Relaxed structures from a DFT study of a Si dangling bond (backed by two Si and one O) near the interface of Al2O3/SiO2 on Si(001)

They can include metastable forms and reference structures, such as a clean host or a free molecule. Learned potentials proposed many of the starting structures, and made any amorphous part.

A periodic cell (Al42H3O119Si118, charge -1), relaxed in r2SCAN:
282
Lattice="10.8885 0 0 0 10.8885 0 -0.3053 0.1939 35.7492" pbc="T T T"
Si 7.13 7.117 0.073
Si 9.395 9.457 0.11
Si 1.035 6.63 0.323
Si 6.656 1.11 0.449
Si 3.63 3.564 0.545
Si 9.859 4.295 0.517
Si 2.021 1.806 0.613
Si 4.323 9.946 0.551
Si 5.505 8.164 1.52
Si 2.7 5.455 1.596
Si 8.187 5.537 1.592
Si 10.825 8.258 1.642
Si 5.47 2.709 1.736
Si 8.245 10.816 1.694
Si 0.161 2.727 1.751
Si 2.867 0.135 2.007
Si 4.129 6.818 2.918
Si 9.583 1.357 3.005
Si 6.851 4.151 2.982
Si 9.56 6.85 3.047
Si 1.375 9.53 3.042
Si 6.834 9.514 3.033
Si 1.427 4.145 3.127
Si 4.241 1.447 3.304
Si 8.233 2.763 4.343
Si 0.003 5.469 4.432
Si 5.478 5.489 4.357
Si 2.786 8.172 4.352
Si 8.196 8.188 4.413
Si 0.035 10.909 4.408
Si 2.794 2.816 4.516
Si 5.549 10.848 4.501
Si 1.415 6.829 5.745
Si 1.398 1.39 5.78
Si 6.916 1.387 5.765
Si 9.557 4.089 5.79
Si 4.161 4.167 5.822
Si 6.834 6.83 5.76
Si 4.121 9.516 5.795
Si 9.564 9.556 5.774
Si 5.528 2.744 7.111
Si 8.195 5.472 7.127
Si 0.056 8.191 7.108
Si 2.757 10.908 7.128
Si 0.046 2.738 7.16
Si 2.763 5.5 7.157
Si 5.489 8.171 7.16
Si 8.238 10.923 7.157
Si 4.146 1.386 8.464
Si 9.596 1.368 8.53
Si 1.412 4.119 8.521
Si 6.842 4.117 8.492
Si 4.111 6.84 8.534
Si 9.582 6.833 8.482
Si 1.408 9.539 8.486
Si 6.864 9.549 8.51
Si 8.223 2.773 9.823
Si 5.458 10.89 9.847
Si 2.816 2.756 9.85
Si 0.048 5.5 9.882
Si 5.457 5.452 9.867
Si 2.749 8.201 9.887
Si 8.245 8.188 9.875
Si 0.063 10.864 9.867
Si 6.83 1.412 11.12
Si 1.472 1.336 11.153
Si 9.564 4.123 11.209
Si 6.834 6.818 11.189
Si 4.11 4.135 11.292
Si 1.402 6.865 11.293
Si 4.105 9.531 11.264
Si 9.638 9.501 11.283
Si 8.217 0.078 12.425
Si 0.131 2.731 12.428
Si 5.524 2.736 12.557
Si 8.159 5.472 12.572
Si 5.479 8.138 12.588
Si 2.743 10.893 12.629
Si 2.73 5.512 12.691
Si 0.09 8.166 12.783
Si 9.616 1.426 13.722
Si 6.872 9.621 13.758
Si 4.131 1.406 13.892
Si 1.294 4.076 13.948
Si 6.868 4.064 13.975
Si 9.502 6.717 14.043
Si 4.167 6.821 14.106
Si 1.469 9.611 14.198
Si 8.664 3.046 15.104
Si 8.383 8.502 15.108
Si 5.418 10.806 15.133
Si 2.922 2.94 15.184
Si 10.34 4.842 15.24
Si 10.569 10.816 15.25
Si 5.25 5.091 15.343
O 9.6 9.522 15.44
Si 3.213 8.531 15.455
O 4.027 4.054 15.637
O 4.401 9.623 15.635
H 6.064 0.516 16.33
O 8.281 2.208 16.49
O 2.322 2.345 16.589
H 10.734 5.143 16.647
O 7.686 8.334 16.595
O 10.447 0.661 16.722
O 5.809 5.364 16.851
O 2.956 8.146 17.054
Si 9.188 1.33 17.522
O 7.884 6.24 18.087
Si 8.074 7.824 18.051
Si 2.561 2.369 18.175
Si 6.502 5.412 18.292
O 3.837 10.401 18.251
O 8.325 0.275 18.378
O 9.811 2.437 18.531
Si 3.268 8.894 18.452
O 4.135 2.007 18.56
O 9.57 8.072 18.624
O 1.614 1.279 18.896
O 2.279 3.826 18.853
O 6.931 4.007 18.972
O 7.074 8.644 19.162
O 1.84 9.021 19.238
Si 4.323 0.599 19.328
O 5.661 6.143 19.419
O 4.209 8.279 19.569
Al 7.594 10.356 19.709
O 5.831 0.237 19.91
Si 9.93 2.715 20.09
Al 5.738 7.713 20.08
O 0.076 3.917 20.307
Si 9.669 8.015 20.253
Si 1.694 4.034 20.355
Al 1.525 1.018 20.593
Si 7.05 3.795 20.572
O 9.166 9.54 20.637
O 3.478 0.694 20.763
O 10.532 1.329 20.841
O 8.512 3.072 20.767
Si 1.548 8.769 20.778
O 8.905 6.792 20.887
O 0.252 7.87 20.865
O 5.877 2.813 21.043
O 2.135 5.425 20.951
O 2.133 2.67 21.25
O 7.79 0.455 21.324
Al 6.234 1.184 21.438
O 1.362 10.263 21.496
O 7.14 5.041 21.635
Al 9.482 10.964 21.665
O 6.06 7.94 21.773
O 2.512 8.147 21.942
Al 3.539 1.925 22.243
Al 8.786 5.624 22.159
Al 2.835 6.383 22.182
O 4.456 5.821 22.507
O 5.139 1.163 22.809
O 9.841 4.513 22.892
Al 6.242 5.965 23.045
Al 2.341 9.922 23.064
Al 5.561 8.625 23.259
O 10.008 10.852 23.267
O 2.57 0.824 23.377
O 4.046 9.552 23.491
O 3.341 3.163 23.555
O 8.049 6.438 23.555
O 2.312 5.826 23.789
Al 3.997 4.765 23.938
O 5.867 4.542 24.065
O 6.392 9.99 24.106
Al 4.921 10.993 24.18
O 0.487 2.473 24.251
O 5.777 7.268 24.311
Al 10.093 3.744 24.386
Al 10.177 1.157 24.486
Al 2.189 2.189 24.528
O -0.165 7.533 24.455
O 1.66 9.421 24.625
Al 8.992 7.204 24.802
O 8.941 2.352 24.896
Al 1.02 6.288 24.85
O 8.82 8.945 25.033
Al -0.156 9.269 25.223
O -0.082 4.976 25.425
Al 7.313 9.618 25.57
O -0.112 0.16 25.73
O 4.087 4.716 25.715
Al 3.11 9.398 25.719
Al 5.927 4.255 25.802
O 4.144 10.942 25.758
O 3.732 7.778 25.924
O 5.768 2.313 25.988
Al 5.371 7.197 26.04
Al 7.624 2.129 26.225
O 2.657 2.177 26.23
O 7.694 0.237 26.329
O 7.608 3.931 26.372
O 1.462 6.574 26.537
O 8.838 6.753 26.527
O 6.216 8.67 26.647
O 6.276 5.848 26.73
Al 4.315 1.716 26.854
O -0.168 9.069 27.037
Al 0.263 5.356 27.217
Al 3.328 4.695 27.27
Al 7.974 5.385 27.336
O 2.47 9.21 27.368
Al 0.163 10.988 27.469
O 1.639 4.232 27.556
Al 2.597 7.444 27.576
O -0.077 2.076 27.678
Al 9.589 7.936 27.745
O 9.645 4.515 27.826
Al 1.643 2.418 27.875
O 8.092 1.914 27.973
O 4.175 3.315 28.018
O 3.893 6.218 27.96
O 1.75 0.58 28.076
Al 8.117 10.968 28.084
O 8.171 8.918 28.242
O 4.344 0.698 28.428
Al 9.46 2.862 28.441
O 10.556 6.625 28.497
Al 6.386 8.766 28.456
Al 3.003 10.358 28.545
O 9.781 10.863 28.718
O 4.619 9.022 28.915
O 6.656 10.717 29.011
O 8.078 5.75 29.33
O 6.029 7.127 29.422
O 2.306 7.226 29.437
Si 5.456 0.696 29.732
O 2.232 2.713 29.663
Al 9.908 5.298 29.684
Al 4.131 6.731 29.694
Al 4.011 3.261 29.806
O 9.367 3.543 30.063
O 5.346 2.204 30.24
O 0.807 4.838 30.243
O 2.81 9.871 30.245
O 4.11 5.028 30.429
Si 9.967 10.748 30.367
Si 7.106 6.467 30.462
Si 4.297 9.235 30.552
O 0.575 0.174 30.72
O 9.707 9.191 30.655
Al 1.23 6.736 30.799
O 8.938 0.91 30.94
Si 1.379 3.436 30.933
O 10.242 6.619 31.014
O 5.146 10.547 30.962
O 4.331 7.802 31.198
O 7.844 7.666 31.253
Al 9.44 2.494 31.496
Si 9.395 7.912 31.563
Al 1.693 10.132 31.597
O 6.598 5.589 31.725
O 0.274 2.682 31.764
O 2.755 3.573 31.871
O 1.191 8.394 31.923
Si 3.394 5.071 31.994
O 2.219 6.1 32.074
O 8.295 2.88 32.667
O 2.73 10.992 32.681
O 4.479 5.303 33.122
O 9.806 8.099 33.111
Si 6.065 5.555 33.303
Si 0.485 8.419 33.452
O 0.708 9.998 33.748
Si 7.752 3.118 34.123
O 6.635 4.284 34.069
Si 2.086 10.838 34.137
O 6.33 6.806 34.302
O 1.102 7.469 34.58
O 1.63 1.321 34.845
O 7.028 1.855 34.817
H 3.661 3.955 34.865
O 8.988 3.628 35.02
O 3.002 9.849 35.04
O 7.915 8.459 35.529
O 5.165 0.269 35.712
O 10.573 5.623 35.66

A periodic cell (Al42H3O119Si118, charge -1), relaxed in r2SCAN:
282
Lattice="10.8885 0 0 0 10.8885 0 -0.3053 0.1939 35.7492" pbc="T T T"
Si 7.112 7.079 0.034
Si 1.109 6.513 0.274
Si 6.611 1.137 0.392
Si 9.861 4.25 0.542
Si 3.644 3.525 0.557
Si 4.327 9.931 0.568
Si 2.021 1.787 0.658
Si 8.918 8.867 1.094
Si 5.542 8.164 1.516
Si 2.741 5.412 1.604
Si 8.204 5.539 1.577
Si 8.194 0.067 1.715
Si 5.483 2.702 1.742
Si 0.141 8.136 1.67
Si 0.193 2.729 1.793
Si 2.913 0.143 2.039
Si 4.157 6.816 2.914
Si 9.619 1.376 3.046
Si 6.883 4.144 2.982
Si 9.572 6.854 3.016
Si 6.87 9.511 3.014
Si 1.439 9.534 3.077
Si 1.457 4.143 3.166
Si 4.274 1.454 3.344
Si 8.248 2.761 4.371
Si 0.027 5.451 4.449
Si 5.505 5.483 4.359
Si 2.817 8.15 4.377
Si 8.231 8.196 4.384
Si 0.052 10.888 4.43
Si 2.82 2.819 4.529
Si 5.56 10.849 4.524
Si 1.425 1.385 5.786
Si 6.93 1.383 5.785
Si 9.585 4.078 5.808
Si 4.187 4.166 5.833
Si 1.437 6.809 5.763
Si 6.871 6.835 5.753
Si 4.141 9.51 5.812
Si 9.578 9.536 5.791
Si 5.551 2.742 7.123
Si 8.217 5.468 7.126
Si 0.082 8.18 7.116
Si 2.778 10.896 7.136
Si 0.066 2.728 7.168
Si 2.789 5.495 7.17
Si 5.516 8.162 7.16
Si 8.26 10.918 7.165
Si 4.166 1.381 8.468
Si 9.617 1.36 8.537
Si 1.435 4.11 8.526
Si 6.864 4.118 8.496
Si 4.138 6.837 8.539
Si 9.603 6.825 8.484
Si 1.427 9.532 8.492
Si 6.885 9.541 8.511
Si 8.244 2.77 9.824
Si 5.477 10.882 9.848
Si 2.837 2.748 9.855
Si 0.069 5.491 9.884
Si 5.483 5.452 9.873
Si 2.771 8.195 9.888
Si 8.267 8.182 9.875
Si 0.081 10.855 9.873
Si 6.85 1.406 11.118
Si 1.491 1.329 11.156
Si 9.584 4.117 11.212
Si 6.857 6.816 11.195
Si 4.131 4.131 11.291
Si 1.42 6.861 11.292
Si 4.125 9.526 11.266
Si 9.656 9.494 11.287
Si 8.235 0.072 12.426
Si 0.149 2.723 12.43
Si 5.543 2.729 12.554
Si 8.18 5.467 12.575
Si 5.499 8.134 12.591
Si 2.761 10.887 12.633
Si 2.747 5.507 12.689
Si 0.109 8.159 12.787
Si 9.633 1.419 13.724
Si 6.89 9.619 13.759
Si 4.151 1.401 13.893
Si 1.311 4.072 13.947
Si 6.885 4.058 13.972
Si 9.521 6.713 14.047
Si 4.183 6.817 14.103
Si 1.485 9.606 14.201
Si 8.68 3.042 15.102
Si 8.399 8.498 15.108
Si 5.435 10.8 15.136
Si 2.941 2.937 15.18
Si 10.357 4.835 15.241
Si 5.264 5.087 15.335
Si 10.583 10.808 15.253
Si 3.23 8.525 15.454
O 9.613 9.516 15.457
O 4.045 4.048 15.644
O 4.418 9.617 15.641
H 6.078 0.51 16.335
O 8.292 2.203 16.488
O 2.335 2.339 16.583
H -0.137 5.134 16.649
O 7.691 8.326 16.592
O 10.461 0.658 16.725
O 5.828 5.373 16.84
O 2.972 8.14 17.055
Si 9.201 1.328 17.518
Si 8.082 7.824 18.048
O 7.896 6.239 18.099
Si 2.569 2.369 18.167
O 3.849 10.401 18.249
Si 6.51 5.414 18.284
O 8.338 0.276 18.381
Si 3.279 8.895 18.448
O 9.82 2.437 18.529
O 4.142 2.01 18.562
O 9.577 8.079 18.62
O 2.283 3.827 18.844
O 1.621 1.28 18.891
O 6.932 4.005 18.964
O 7.081 8.645 19.162
O 1.847 9.028 19.229
Si 4.332 0.6 19.326
O 5.662 6.143 19.409
O 4.212 8.283 19.576
Al 7.602 10.357 19.707
O 5.839 0.238 19.911
Si 9.934 2.716 20.086
Al 5.744 7.711 20.071
Si 9.677 8.018 20.247
O 0.08 3.919 20.305
Si 1.698 4.037 20.344
Al 1.53 1.023 20.587
Si 7.053 3.796 20.563
O 9.173 9.54 20.639
O 3.484 0.694 20.761
O 10.537 1.333 20.844
O 8.515 3.074 20.762
Si 1.553 8.775 20.768
O 2.136 5.43 20.939
O 8.914 6.794 20.881
O 0.26 7.872 20.859
O 5.881 2.816 21.041
O 2.139 2.675 21.243
O 7.799 0.456 21.328
Al 6.244 1.188 21.434
O 1.363 10.269 21.489
O 7.142 5.044 21.623
Al 9.492 10.963 21.664
O 6.065 7.925 21.77
O 2.515 8.156 21.936
Al 8.787 5.625 22.147
Al 3.546 1.93 22.232
Al 2.835 6.39 22.166
O 4.455 5.827 22.491
O 5.144 1.167 22.803
O 9.842 4.516 22.884
Al 6.241 5.978 23.023
Al 2.342 9.925 23.052
Al 5.561 8.629 23.247
O 10.02 10.845 23.27
O 2.578 0.827 23.372
O 3.345 3.166 23.546
O 8.05 6.444 23.541
O 4.045 9.552 23.494
O 2.313 5.833 23.775
Al 3.998 4.773 23.921
O 5.867 4.555 24.05
O 6.393 9.994 24.092
O 0.49 2.474 24.244
Al 4.922 10.998 24.171
O 5.778 7.274 24.3
Al 10.097 3.746 24.374
O -0.163 7.539 24.445
Al 10.183 1.159 24.483
Al 2.194 2.193 24.517
O 1.66 9.429 24.616
Al 1.021 6.293 24.835
Al 8.993 7.21 24.785
O 8.945 2.354 24.887
O 8.821 8.95 25.027
Al -0.156 9.279 25.21
O -0.077 4.978 25.412
Al 7.312 9.622 25.554
O -0.114 0.168 25.735
O 4.085 4.727 25.7
Al 3.114 9.4 25.702
Al 5.924 4.262 25.785
O 4.149 10.946 25.752
O 3.733 7.779 25.92
O 5.768 2.318 25.969
Al 5.374 7.202 26.024
Al 7.623 2.135 26.209
O 2.657 2.18 26.223
O 7.686 0.241 26.317
O 7.605 3.937 26.356
O 1.466 6.572 26.525
O 8.837 6.754 26.508
O 6.216 8.675 26.634
O 6.27 5.853 26.722
Al 4.318 1.722 26.836
O -0.164 9.067 27.027
Al 0.263 5.356 27.2
Al 3.321 4.702 27.252
Al 7.971 5.39 27.318
O 2.475 9.216 27.355
O 1.636 4.23 27.55
Al 0.166 10.984 27.473
Al 2.594 7.451 27.562
O -0.075 2.072 27.7
Al 9.586 7.935 27.724
O 9.644 4.517 27.806
Al 1.646 2.419 27.874
O 8.093 1.919 27.957
O 4.183 3.326 27.994
O 3.878 6.218 27.963
O 1.758 0.583 28.074
Al 8.112 10.975 28.067
O 8.169 8.907 28.235
O 4.354 0.713 28.417
Al 9.455 2.871 28.434
Al 6.387 8.761 28.442
O 10.557 6.627 28.478
Al 3.022 10.364 28.526
O 9.768 10.843 28.709
O 4.626 9.043 28.904
O 6.662 10.722 29.009
O 8.073 5.762 29.304
O 6.016 7.127 29.408
O 2.295 7.25 29.431
Si 5.465 0.708 29.722
O 2.251 2.729 29.664
Al 9.9 5.313 29.664
Al 4.116 6.73 29.694
Al 4.029 3.274 29.774
O 9.351 3.569 30.049
O 5.358 2.218 30.225
O 0.8 4.849 30.238
O 2.824 9.891 30.235
O 4.095 5.022 30.424
Si 7.096 6.461 30.442
Si 9.937 10.757 30.361
Si 4.31 9.246 30.541
O 0.556 0.168 30.683
O 9.651 9.224 30.718
Al 1.216 6.733 30.777
O 8.92 0.943 30.91
Si 1.376 3.444 30.926
O 10.239 6.644 30.99
O 5.142 10.568 30.959
O 4.335 7.815 31.186
O 7.83 7.643 31.256
Al 9.429 2.518 31.475
Al 1.675 10.12 31.54
Si 9.375 7.909 31.584
O 0.263 2.671 31.727
O 6.579 5.564 31.688
O 2.71 3.598 31.905
Si 3.379 5.078 31.993
O 2.237 6.146 32.043
O 1.151 8.44 31.965
O 8.313 2.91 32.666
O 2.545 10.921 32.765
O 4.477 5.286 33.112
O 9.782 8.041 33.137
Si 6.062 5.552 33.273
Si 0.458 8.365 33.495
O 0.563 9.88 34.047
Si 7.749 3.12 34.118
O 6.663 4.315 34.068
O 6.32 6.824 34.244
Si 1.954 10.755 34.242
O 1.13 7.331 34.518
O 6.974 1.848 34.743
O 1.538 1.268 34.915
H 3.683 3.936 34.882
O 8.972 3.55 35.07
O 2.972 9.815 35.089
O 7.945 8.43 35.444
O 5.161 0.246 35.689
O 10.582 5.56 35.652

A periodic cell (Al42H3O119Si118, charge +1), relaxed in r2SCAN:
282
Lattice="10.8885 0 0 0 10.8885 0 -0.3053 0.1939 35.7492" pbc="T T T"
Si 7.074 7.061 0.074
Si 1.073 6.513 0.239
Si 6.569 1.151 0.347
Si 3.611 3.55 0.511
Si 9.815 4.263 0.523
Si 4.275 9.951 0.53
Si 1.974 1.819 0.663
Si 9.199 9.189 0.773
Si 5.466 8.166 1.494
Si 2.712 5.431 1.587
Si 8.166 5.522 1.598
Si 8.162 0.103 1.732
Si 5.454 2.724 1.709
Si 0.123 8.133 1.71
Si 0.151 2.764 1.794
Si 2.886 0.162 2.026
Si 4.121 6.816 2.916
Si 6.838 4.142 2.988
Si 6.813 9.484 3.023
Si 9.617 1.399 3.066
Si 1.436 4.169 3.148
Si 9.521 6.828 3.07
Si 1.419 9.574 3.095
Si 4.26 1.471 3.31
Si 0.036 0.023 4.449
Si 8.219 2.78 4.375
Si 5.47 5.489 4.36
Si 2.801 8.166 4.377
Si 8.197 8.205 4.431
Si 2.806 2.833 4.526
Si 0.026 5.49 4.457
Si 5.57 10.879 4.506
Si 1.414 1.407 5.791
Si 6.926 1.398 5.797
Si 9.559 4.108 5.799
Si 4.163 4.178 5.839
Si 1.422 6.848 5.778
Si 6.83 6.832 5.764
Si 4.144 9.523 5.793
Si 9.564 9.563 5.803
Si 5.529 2.757 7.128
Si 8.199 5.487 7.137
Si 0.061 8.203 7.134
Si 2.778 10.919 7.129
Si 8.244 0.045 7.184
Si 0.056 2.757 7.166
Si 2.77 5.508 7.177
Si 5.498 8.179 7.17
Si 4.154 1.396 8.479
Si 9.606 1.386 8.539
Si 1.419 4.13 8.537
Si 6.849 4.129 8.502
Si 9.588 6.841 8.498
Si 4.12 6.852 8.546
Si 1.425 9.553 8.494
Si 6.869 9.556 8.526
Si 8.231 2.787 9.831
Si 2.824 2.766 9.862
Si 0.056 5.51 9.894
Si 5.467 5.465 9.877
Si 2.759 8.211 9.897
Si 8.252 8.198 9.887
Si 0.079 10.883 9.87
Si 5.465 10.899 9.86
Si 6.84 1.423 11.126
Si 1.483 1.349 11.164
Si 9.571 4.134 11.217
Si 6.843 6.829 11.2
Si 4.12 4.146 11.3
Si 1.411 6.875 11.3
Si 4.114 9.541 11.273
Si 9.651 9.514 11.283
Si 8.23 0.089 12.427
Si 0.138 2.744 12.431
Si 5.535 2.746 12.562
Si 8.168 5.481 12.579
Si 5.487 8.148 12.596
Si 2.753 10.904 12.635
Si 2.739 5.521 12.697
Si 0.101 8.178 12.787
Si 9.627 1.438 13.724
Si 6.885 9.633 13.758
Si 4.142 1.415 13.894
Si 1.3 4.086 13.95
Si 6.879 4.073 13.98
Si 9.512 6.726 14.045
Si 4.176 6.83 14.109
Si 1.479 9.624 14.2
Si 8.676 3.055 15.111
Si 8.393 8.511 15.111
Si 5.431 10.816 15.137
Si 2.926 2.945 15.185
Si 10.35 4.853 15.245
Si 5.258 5.098 15.349
Si 10.581 10.827 15.252
O 9.618 9.526 15.41
Si 3.22 8.539 15.455
O 4.029 4.065 15.612
O 4.413 9.628 15.612
H 6.076 0.527 16.331
O 8.291 2.21 16.483
O 2.328 2.345 16.579
H -0.137 5.163 16.646
O 7.698 8.345 16.587
O 10.454 0.669 16.715
O 5.813 5.359 16.85
O 2.955 8.154 17.04
Si 9.194 1.332 17.527
Si 8.084 7.825 18.047
O 7.894 6.24 18.057
Si 2.569 2.368 18.171
O 3.858 10.397 18.233
Si 6.519 5.41 18.291
O 8.33 0.268 18.361
Si 3.273 8.899 18.445
O 4.143 2.003 18.544
O 9.814 2.439 18.529
O 9.582 8.07 18.611
O 2.287 3.827 18.837
O 1.618 1.276 18.881
O 6.952 4.005 18.963
O 7.082 8.643 19.149
O 1.846 9.039 19.226
Si 4.337 0.596 19.316
O 5.681 6.143 19.415
O 4.209 8.263 19.55
Al 7.609 10.352 19.705
O 5.845 0.237 19.897
Si 9.941 2.717 20.092
Al 5.743 7.717 20.067
Si 9.685 8.012 20.242
O 0.089 3.919 20.298
Si 1.707 4.037 20.344
Al 1.532 1.018 20.58
Si 7.062 3.795 20.567
O 9.182 9.537 20.623
O 3.485 0.686 20.746
O 10.543 1.33 20.837
O 8.524 3.074 20.769
Si 1.557 8.775 20.766
O 2.151 5.429 20.934
O 8.917 6.791 20.874
O 0.269 7.863 20.85
O 5.888 2.814 21.034
O 2.148 2.67 21.234
O 7.808 0.453 21.313
Al 6.253 1.184 21.423
O 1.362 10.267 21.487
O 7.154 5.044 21.624
Al 9.499 10.957 21.659
O 6.06 7.963 21.755
O 2.527 8.162 21.932
Al 8.804 5.623 22.146
Al 3.551 1.922 22.224
Al 2.847 6.391 22.163
O 4.47 5.832 22.492
O 5.147 1.15 22.786
O 9.866 4.52 22.886
Al 6.258 5.962 23.028
Al 2.338 9.919 23.052
Al 5.561 8.624 23.246
O 10.022 10.832 23.265
O 2.59 0.818 23.367
O 3.355 3.157 23.542
O 8.065 6.434 23.546
O 4.035 9.533 23.55
O 2.323 5.822 23.769
Al 4.006 4.765 23.911
O 5.877 4.54 24.042
O 6.401 9.989 24.078
O 0.5 2.454 24.242
Al 4.936 11.001 24.168
O 5.799 7.269 24.293
Al 10.11 3.729 24.367
Al 10.192 1.139 24.48
Al 2.204 2.184 24.514
O -0.149 7.521 24.459
O 1.658 9.425 24.616
Al 1.028 6.266 24.831
Al 9.009 7.195 24.792
O 8.954 2.338 24.877
O 8.836 8.933 25.044
Al -0.141 9.261 25.228
O -0.06 4.947 25.424
Al 7.319 9.609 25.536
O -0.125 0.151 25.746
O 4.099 4.721 25.692
Al 3.145 9.394 25.659
Al 5.936 4.248 25.773
O 4.172 10.953 25.753
O 3.746 7.76 25.906
O 5.779 2.315 25.956
Al 5.39 7.187 26.012
Al 7.63 2.123 26.184
O 2.666 2.177 26.224
O 7.68 0.228 26.302
O 7.624 3.926 26.34
O 1.478 6.549 26.524
O 8.88 6.734 26.527
O 6.226 8.663 26.627
O 6.293 5.843 26.712
Al 4.332 1.706 26.818
O -0.14 9.056 27.054
Al 3.334 4.692 27.24
Al 0.281 5.336 27.205
Al 7.98 5.375 27.296
O 2.507 9.217 27.321
Al 2.636 7.448 27.506
Al 0.176 10.976 27.48
O 1.656 4.219 27.579
O -0.055 2.066 27.702
Al 9.611 7.921 27.744
O 9.649 4.512 27.825
O 8.09 1.908 27.938
Al 1.667 2.406 27.881
O 3.91 6.205 27.948
O 4.198 3.319 27.986
Al 8.107 10.967 28.043
O 1.771 0.575 28.082
O 8.182 8.884 28.244
O 4.369 0.71 28.416
Al 9.458 2.847 28.41
Al 6.401 8.752 28.428
O 10.588 6.606 28.53
Al 3.042 10.353 28.503
O 9.752 10.857 28.706
O 4.636 9.031 28.896
O 6.675 10.708 29.01
O 8.07 5.739 29.329
O 6.028 7.124 29.41
O 2.312 7.244 29.378
Si 5.478 0.7 29.716
O 2.291 2.714 29.714
Al 9.861 5.259 29.655
Al 4.127 6.73 29.672
Al 4.063 3.269 29.752
O 9.333 3.514 30.041
O 5.379 2.21 30.232
O 0.778 4.788 30.21
O 2.842 9.898 30.23
Si 9.935 10.737 30.348
O 4.085 5.015 30.435
Si 7.102 6.468 30.447
Si 4.323 9.238 30.528
O 0.552 0.197 30.63
Al 1.182 6.6 30.593
O 9.71 9.183 30.686
O 8.914 0.877 30.983
Si 1.38 3.413 30.953
O 10.249 6.603 31.013
O 5.151 10.56 30.959
O 4.347 7.808 31.177
O 7.851 7.636 31.27
Al 9.422 2.478 31.467
Al 1.678 10.176 31.5
Si 9.405 7.89 31.572
O 0.25 2.654 31.747
O 6.563 5.589 31.709
O 2.196 6.216 31.95
O 2.647 3.665 31.991
Si 3.334 5.136 31.978
O 1.158 8.571 32.048
O 8.307 2.939 32.654
O 2.415 11.014 32.79
O 4.419 5.396 33.123
O 9.77 8.055 33.145
Si 6.018 5.574 33.263
Si 0.44 8.421 33.5
Si 7.698 3.139 34.078
O 6.572 4.299 34.054
O 0.465 9.89 34.207
O 6.353 6.818 34.288
Si 1.846 10.794 34.253
O 1.108 7.366 34.535
O 6.964 1.839 34.723
H 3.631 3.943 34.831
O 1.444 1.305 34.947
O 8.886 3.57 35.085
O 2.916 9.865 35.073
O 10.537 5.572 35.645
O 7.931 8.445 35.631
O 5.141 0.241 35.676
